Relaxed surfaces of MnZnCl4 (Cmcm)

Miller indices refer to the conventional cell with roughly a = 7.2 Å, b = 10.7 Å, c = 7.5 Å. A slab's termination, or an adsorbate's site, needn't be the most stable one. Unless it was free, the lattice is the bulk crystal's, which may come from another functional.

A (010) slab (32 Cl, 8 Mn and 8 Zn atoms), relaxed in r2SCAN+rVV10+U:
48
Lattice="7.0897 0 0 0 7.6148 0 0 0 34.3911" pbc="T T F"
Cl 1.7 5.481 6.94
Cl 5.389 5.481 6.94
Zn 0 5.501 8.445
Mn 3.545 5.745 8.357
Cl 3.545 0.438 8.997
Cl 0 3.612 9.688
Cl 0 7.409 9.667
Cl 3.545 3.953 9.902
Zn 3.545 1.849 10.703
Mn 0 3.717 12.116
Mn 0 7.501 12.128
Cl 1.755 1.771 12.159
Cl 5.335 1.771 12.159
Cl 1.752 5.641 12.194
Cl 5.337 5.641 12.194
Zn 3.545 5.629 13.703
Cl 0 3.744 14.593
Cl 0 7.481 14.622
Cl 3.545 3.66 14.722
Cl 3.545 7.587 14.741
Zn 0 1.809 15.684
Cl 1.788 1.817 17.206
Cl 5.301 1.817 17.206
Mn 3.545 3.719 17.187
Cl 1.788 5.625 17.185
Cl 5.301 5.625 17.185
Mn 3.545 7.527 17.204
Zn 0 5.616 18.707
Cl 3.545 3.78 19.65
Cl 3.545 7.467 19.669
Cl 0 3.674 19.769
Cl 0 7.552 19.798
Zn 3.545 1.821 20.688
Cl 1.752 1.834 22.197
Cl 5.337 1.834 22.197
Cl 1.755 5.578 22.232
Cl 5.335 5.578 22.232
Mn 0 3.694 22.263
Mn 0 7.525 22.275
Zn 3.545 5.656 23.688
Cl 3.545 0.146 24.49
Cl 0 3.602 24.724
Cl 0 7.419 24.703
Cl 3.545 4.246 25.394
Zn 0 1.694 25.947
Mn 3.545 1.938 26.034
Cl 1.7 1.674 27.451
Cl 5.389 1.674 27.451

A (132) slab (80 Cl, 20 Mn and 20 Zn atoms), relaxed in r2SCAN+rVV10+U:
120
Lattice="14.4633 0 0 -2.9413 15.8236 0 0 0 27.3178" pbc="T T F"
Cl 6.124 4.566 7.3
Cl 11.885 12.478 7.3
Cl 9.884 4.558 7.364
Cl 1.182 12.47 7.364
Zn 7.969 3.847 8.265
Zn -0.733 11.759 8.265
Cl 13.297 5.981 8.352
Cl 3.71 6.848 8.354
Cl 4.595 13.892 8.352
Cl 9.471 14.76 8.354
Mn 4.276 4.588 9.025
Mn 10.037 12.5 9.025
Mn 11.509 4.491 9.222
Mn 2.807 12.403 9.222
Cl 7.693 1.935 9.342
Cl 3.785 2.261 9.269
Cl -1.01 9.847 9.342
Cl 9.546 10.173 9.269
Cl 0.261 1.759 9.394
Cl 6.022 9.671 9.394
Cl 11.134 1.979 9.475
Cl 2.432 9.89 9.475
Zn 12.956 0.506 9.919
Zn 4.254 8.418 9.919
Zn -0.083 5.776 10.331
Zn 5.678 13.687 10.331
Cl 1.959 4.775 10.555
Cl 7.72 12.686 10.555
Cl 9.365 4.765 10.682
Cl 0.663 12.676 10.682
Cl 5.913 4.901 10.771
Cl 11.674 12.813 10.771
Mn 2.069 2.269 11.05
Mn 7.83 10.181 11.05
Mn 9.26 2.152 11.237
Mn 0.558 10.064 11.237
Cl 12.81 4.456 11.254
Cl 4.108 12.367 11.254
Cl 0.326 7.563 11.788
Cl 11.34 7.638 11.811
Cl 7.634 7.674 11.812
Cl 2.637 15.55 11.811
Cl 6.087 15.475 11.788
Cl -1.069 15.586 11.812
Cl 3.989 7.585 11.972
Cl 9.75 15.497 11.972
Zn 9.523 6.488 12.339
Zn 0.821 14.4 12.339
Zn 5.444 3.809 12.666
Zn 11.205 11.721 12.666
Cl 7.364 2.463 12.929
Cl -1.338 10.375 12.929
Cl 0.216 2.465 13.025
Cl 3.676 2.527 12.964
Cl 10.895 2.483 13.048
Cl 2.192 10.395 13.048
Cl 5.977 10.377 13.025
Cl 9.437 10.439 12.964
Mn 0 0 13.659
Mn 7.232 0 13.659
Mn -1.471 7.912 13.659
Mn 5.761 7.912 13.659
Cl 5.545 5.447 14.292
Cl 9.33 5.429 14.27
Cl 0.627 13.341 14.27
Cl 11.306 13.358 14.292
Cl 2.085 5.385 14.354
Cl 12.86 5.449 14.388
Cl 7.846 13.297 14.354
Cl 4.158 13.36 14.388
Zn 0.317 4.103 14.652
Zn 6.078 12.014 14.652
Zn 10.701 1.424 14.979
Zn 1.999 9.336 14.979
Cl 1.772 0.327 15.346
Cl 7.533 8.239 15.346
Cl 12.591 0.238 15.505
Cl 5.435 0.349 15.53
Cl 8.885 0.274 15.506
Cl 3.888 8.15 15.505
Cl 0.182 8.186 15.506
Cl 11.196 8.261 15.53
Cl 7.414 3.456 16.064
Mn 10.964 5.76 16.081
Cl -1.288 11.368 16.064
Mn 2.262 13.671 16.081
Mn 3.692 5.643 16.267
Mn 9.453 13.555 16.267
Cl -0.152 3.011 16.547
Cl 5.609 10.923 16.547
Cl 10.859 3.147 16.635
Cl 2.157 11.059 16.635
Cl 3.802 3.137 16.763
Cl 9.563 11.049 16.763
Zn 5.844 2.136 16.987
Zn 11.605 10.048 16.987
Zn 7.268 7.406 17.399
Zn -1.434 15.318 17.399
Cl 9.09 5.933 17.843
Cl 0.388 13.845 17.843
Cl 5.5 6.152 17.924
Cl 11.261 14.064 17.924
Cl 1.976 5.651 18.049
Cl 12.532 5.977 17.976
Cl 7.737 13.562 18.049
Cl 3.829 13.889 17.976
Mn 8.715 3.42 18.096
Mn 0.013 11.332 18.096
Mn 1.485 3.324 18.292
Mn 7.246 11.235 18.292
Cl 2.051 1.064 18.964
Cl 6.927 1.931 18.966
Cl 7.812 8.976 18.964
Cl -1.775 9.843 18.966
Zn 12.255 4.065 19.052
Zn 3.553 11.977 19.052
Cl -0.363 3.345 20.018
Cl 10.34 3.354 19.953
Cl 1.638 11.266 19.953
Cl 5.398 11.257 20.018

A (011) slab (32 Cl, 8 Mn and 8 Zn atoms), relaxed in r2SCAN+rVV10+U:
48
Lattice="7.0897 0 0 0 12.6065 0 0 0 26.548" pbc="T T F"
Cl 3.545 10.262 6.783
Cl 3.545 3.514 7.325
Cl 1.731 6.754 7.258
Cl 5.359 6.754 7.258
Zn 3.545 5.714 8.121
Mn 0 7.568 8.744
Zn 3.545 10.248 8.903
Mn 3.545 1.883 9.022
Cl 3.545 12.327 9.933
Cl 1.707 9.151 9.977
Cl 5.383 9.151 9.977
Cl 0 12.308 10.048
Cl 1.762 2.919 10.353
Cl 5.328 2.919 10.353
Cl 0 5.841 10.427
Cl 3.545 5.986 10.381
Zn 0 1.603 11.167
Mn 0 10.256 11.495
Mn 3.545 4.145 11.924
Zn 0 6.348 12.586
Cl 1.752 11.453 13.032
Cl 5.338 11.453 13.032
Cl 3.545 2.045 13.197
Cl 0 8.457 13.235
Cl 3.545 8.153 13.313
Cl 0 1.959 13.351
Cl 1.793 5.157 13.516
Cl 5.297 5.157 13.516
Zn 3.545 10.262 13.962
Mn 0 12.465 14.624
Mn 3.545 6.355 15.053
Zn 3.545 2.401 15.381
Cl 3.545 10.769 16.121
Cl 1.783 1.085 16.195
Cl 5.307 1.085 16.195
Cl 0 10.625 16.167
Cl 3.545 4.302 16.499
Cl 0 4.283 16.615
Cl 1.838 7.459 16.571
Cl 5.252 7.459 16.571
Mn 0 2.121 17.525
Zn 0 6.362 17.645
Mn 3.545 9.042 17.804
Zn 0 10.896 18.427
Cl 0 0.49 19.223
Cl 1.814 9.857 19.29
Cl 5.276 9.857 19.29
Cl 0 6.348 19.764
